Relaxed surfaces of NaCuSnTe2 (Pnma)

Miller indices refer to the conventional cell with roughly a = 16.8 Å, b = 4.4 Å, c = 7.5 Å. A slab's termination, or an adsorbate's site, needn't be the most stable one. Unless it was free, the lattice is the bulk crystal's, which may come from another functional.

A (101) slab (8 Cu, 8 Na, 8 Sn and 16 Te atoms), relaxed in r2SCAN+rVV10:
40
Lattice="4.3249 0 0 0 18.3499 0 0 0 29.4073" pbc="T T F"
Sn 1.081 6.729 7.593
Te 3.244 8.422 8.667
Sn 3.244 12.177 9.006
Te 3.244 15.106 9.325
Na 1.081 17.408 9.552
Te 1.081 4.824 9.777
Cu 3.244 6.278 10.459
Cu 1.081 14.774 10.841
Na 1.081 8.727 10.957
Te 1.081 11.83 10.996
Te 3.244 0.433 11.315
Na 3.244 3.487 11.643
Cu 3.244 16.078 11.763
Cu 1.081 5.972 12.103
Te 3.244 7.387 12.859
Na 3.244 13.278 12.884
Te 1.081 15.582 13.314
Sn 1.081 0.205 13.404
Te 1.081 3.844 13.951
Sn 1.081 9.819 14.269
Sn 3.244 5.562 15.138
Te 3.244 11.538 15.456
Sn 3.244 15.176 16.003
Te 3.244 18.15 16.093
Na 1.081 2.103 16.523
Te 1.081 7.994 16.548
Cu 3.244 9.41 17.304
Cu 1.081 17.654 17.645
Na 1.081 11.894 17.764
Te 1.081 14.948 18.093
Te 3.244 3.551 18.411
Na 3.244 6.655 18.45
Cu 3.244 0.607 18.566
Cu 1.081 9.103 18.948
Te 3.244 10.558 19.63
Na 3.244 16.323 19.855
Te 1.081 0.276 20.082
Sn 1.081 3.205 20.402
Te 1.081 6.96 20.741
Sn 3.244 8.652 21.814

A (100) slab (4 Cu, 4 Na, 4 Sn and 8 Te atoms), relaxed in r2SCAN+rVV10:
20
Lattice="4.3249 0 0 0 7.5133 0 0 0 29.4688" pbc="T T F"
Te 3.244 6.152 7.346
Na 1.081 0.839 8.015
Sn 1.081 4.388 8.336
Cu 3.244 6.792 9.989
Te 3.244 1.897 10.062
Cu 1.081 0.612 11.004
Te 1.081 5.506 11.02
Sn 3.244 3.248 12.675
Na 3.244 6.716 13.07
Te 1.081 1.416 13.676
Te 3.244 5.172 15.793
Na 1.081 2.96 16.398
Sn 1.081 7.005 16.794
Te 3.244 1.749 18.448
Cu 3.244 4.368 18.465
Te 1.081 5.654 19.406
Cu 1.081 3.036 19.48
Sn 3.244 0.632 21.133
Na 3.244 4.595 21.453
Te 1.081 2.396 22.123

A (201) slab (8 Cu, 8 Na, 8 Sn and 16 Te atoms), relaxed in r2SCAN+rVV10:
40
Lattice="4.3249 0 0 0 22.4959 0 0 0 24.9056" pbc="T T F"
Na 1.081 20.426 7.359
Te 3.244 18.074 7.789
Te 3.244 6.292 7.946
Sn 3.244 15.097 8.218
Na 3.244 2.998 8.416
Sn 1.081 9.216 8.627
Te 3.244 22.292 8.624
Cu 1.081 5.417 8.964
Te 3.244 11.221 9.156
Cu 1.081 18.327 9.258
Cu 3.244 19.809 9.815
Te 1.081 15.236 10.211
Te 1.081 3.443 10.617
Sn 1.081 0.066 10.753
Sn 3.244 5.687 10.873
Na 1.081 12.286 11.157
Na 3.244 17.26 11.328
Te 1.081 8.328 11.439
Cu 3.244 9.95 11.536
Te 1.081 19.657 11.467
Te 3.244 0.418 13.439
Cu 1.081 10.125 13.37
Te 3.244 11.747 13.466
Na 1.081 2.815 13.578
Na 3.244 7.789 13.749
Sn 1.081 14.387 14.033
Sn 3.244 20.008 14.153
Te 3.244 16.631 14.289
Te 3.244 4.838 14.695
Cu 1.081 0.265 15.09
Cu 3.244 1.748 15.647
Te 1.081 8.853 15.749
Cu 3.244 14.657 15.942
Sn 3.244 10.858 16.278
Te 1.081 20.278 16.281
Na 1.081 17.077 16.489
Sn 1.081 4.978 16.688
Te 1.081 13.783 16.96
Te 1.081 2.001 17.117
Na 3.244 22.144 17.547

A (001) slab (8 Cu, 8 Na, 8 Sn and 16 Te atoms), relaxed in r2SCAN+rVV10 with the first 24 atoms held:
40
Lattice="4.3249 0 0 0 16.7412 0 0 0 32.6797" pbc="T T F"
Te 1.081 13.602 12.189
Te 3.244 8.902 12.535
Te 3.244 0.531 12.631
Te 1.081 5.232 12.978
Na 1.081 10.926 13.736
Cu 1.081 7.899 13.769
Sn 3.244 14.64 14
Sn 1.081 2.101 14.923
Na 3.244 5.815 15.187
Cu 3.244 8.842 15.154
Te 3.244 11.51 15.945
Te 1.081 16.21 16.292
Te 1.081 7.84 16.388
Te 3.244 3.139 16.734
Cu 3.244 0.472 17.525
Na 3.244 14.185 17.493
Sn 1.081 10.472 17.756
Sn 3.244 6.27 18.68
Na 1.081 2.556 18.944
Cu 1.081 16.27 18.911
Te 1.081 13.602 19.702
Te 3.244 8.902 20.049
Te 3.244 0.531 20.144
Te 1.081 5.232 20.491
Sn 1.081 1.97 7.516
Te 1.081 16.11 8.799
Te 3.244 3.115 9.164
Cu 3.244 0.483 9.988
Na 3.244 14.212 10.045
Sn 3.244 6.307 11.242
Na 1.081 2.517 11.418
Cu 1.081 16.263 11.395
Cu 1.081 7.893 21.284
Na 1.081 10.887 21.261
Sn 3.244 14.678 21.438
Na 3.244 5.842 22.635
Cu 3.244 8.853 22.692
Te 3.244 11.486 23.516
Te 1.081 7.739 23.881
Sn 1.081 10.341 25.164

A (102) slab (12 Cu, 12 Na, 12 Sn and 24 Te atoms), relaxed in r2SCAN+rVV10 with the first 38 atoms held:
60
Lattice="4.3249 0 0 0 34.315 0 0 0 30.4136" pbc="T T F"
Na 1.081 30.95 11.65
Cu 1.081 19.317 11.864
Te 1.081 25.227 12.157
Cu 1.081 28.003 12.345
Te 3.244 6.028 12.615
Te 3.244 20.565 12.848
Te 1.081 2.35 12.987
Te 1.081 16.887 13.22
Cu 3.244 29.227 13.491
Te 3.244 32.003 13.678
Sn 3.244 9.509 13.828
Cu 3.244 3.598 13.971
Na 3.244 26.28 14.185
Na 3.244 0.637 14.602
Te 3.244 12.377 14.587
Sn 1.081 22.599 14.741
Sn 3.244 18.296 14.76
Na 1.081 5.943 14.899
Te 1.081 28.519 14.913
Na 1.081 14.615 15.316
Cu 1.081 2.982 15.53
Sn 1.081 31.387 15.673
Te 1.081 8.892 15.823
Cu 1.081 11.668 16.01
Te 3.244 24.008 16.281
Te 3.244 4.23 16.514
Te 1.081 20.33 16.653
Te 1.081 0.552 16.885
Cu 3.244 12.892 17.156
Te 3.244 15.668 17.344
Sn 3.244 27.489 17.494
Cu 3.244 21.579 17.637
Na 3.244 9.945 17.851
Na 3.244 18.617 18.268
Te 3.244 30.357 18.253
Sn 3.244 1.961 18.425
Te 1.081 12.184 18.579
Na 1.081 23.923 18.564
Sn 1.081 20.878 7.554
Te 3.244 22.352 8.918
Te 1.081 18.607 9.36
Sn 3.244 25.924 10.231
Cu 3.244 19.939 10.287
Te 3.244 28.764 10.927
Na 3.244 17.015 10.993
Sn 1.081 4.604 11.208
Na 1.081 22.235 11.242
Na 1.081 32.565 19.004
Cu 1.081 20.955 19.221
Sn 1.081 15.008 19.281
Te 1.081 26.851 19.482
Cu 1.081 29.634 19.676
Te 3.244 22.265 20.147
Te 1.081 18.516 20.572
Cu 3.244 30.863 20.841
Te 3.244 33.619 21.097
Na 3.244 27.915 21.443
Sn 3.244 19.993 21.933
Te 1.081 30.038 22.244
Sn 1.081 32.852 22.95
